Relaxed crystal structures

HgNO2 (P21/c), relaxed in r2SCAN+D4:
{"group": "P2_1/c", "cell": {"a": 4.267, "b": 10.695, "c": 6.171, "beta": 109.07}, "sites": [["Hg", "4e", 0.1452, 0.0848, 0.1444], ["N", "4e", 0.3241, 0.7097, 0.0025], ["O", "4e", 0.2412, 0.6061, 0.0498], ["O", "4e", 0.3787, 0.2414, 0.3901]]}

ZnSiN2 (Pna21), relaxed in r2SCAN+D4:
{"group": "Pna2_1", "cell": {"a": 5.22, "b": 6.238, "c": 5.01}, "sites": [["Zn", "4a", 0.0834, 0.1246, 0], ["Si", "4a", 0.0728, 0.6251, 0.0009], ["N", "4a", 0.0556, 0.5989, 0.3468], ["N", "4a", 0.1075, 0.1518, 0.4053]]}

ZnAl2GeN4 (I-42m), relaxed in r2SCAN+D4:
{"group": "I-42m", "cell": {"a": 4.45, "c": 8.706}, "sites": [["Zn", "2a", 0, 0, 0], ["Al", "4d", 0, 0.5, 0.25], ["Ge", "2b", 0, 0, 0.5], ["N", "8i", 0.2339, 0.2339, 0.369]]}

CdGaON (Pca21), relaxed in r2SCAN+D4:
{"group": "Pca2_1", "cell": {"a": 5.788, "b": 6.905, "c": 5.333}, "sites": [["Cd", "4a", 0.0713, 0.1445, 0], ["Ga", "4a", 0.0914, 0.6052, 0.0098], ["O", "4a", 0.0481, 0.1512, 0.4267], ["N", "4a", 0.1035, 0.5941, 0.3699]]}

SiNCl (Pca21), relaxed in r2SCAN+D4:
{"group": "Pca2_1", "cell": {"a": 5.462, "b": 7.91, "c": 4.855}, "sites": [["Si", "4a", 0.0959, 0.0839, 0], ["N", "4a", 0.1266, 0.0393, 0.3453], ["Cl", "4a", 0.0079, 0.3305, 0.9391]]}

ZnAl2GeN4 (Pmn21), relaxed in r2SCAN+D4:
{"group": "Pmn2_1", "cell": {"a": 6.303, "b": 5.39, "c": 5.085}, "sites": [["Zn", "2a", 0, 0.1675, 0], ["Al", "4b", 0.2496, 0.333, 0.5001], ["Ge", "2a", 0, 0.8274, 0.4987], ["N", "2a", 0, 0.16, 0.5967], ["N", "2a", 0, 0.8087, 0.1318], ["N", "4b", 0.2341, 0.6591, 0.63]]}
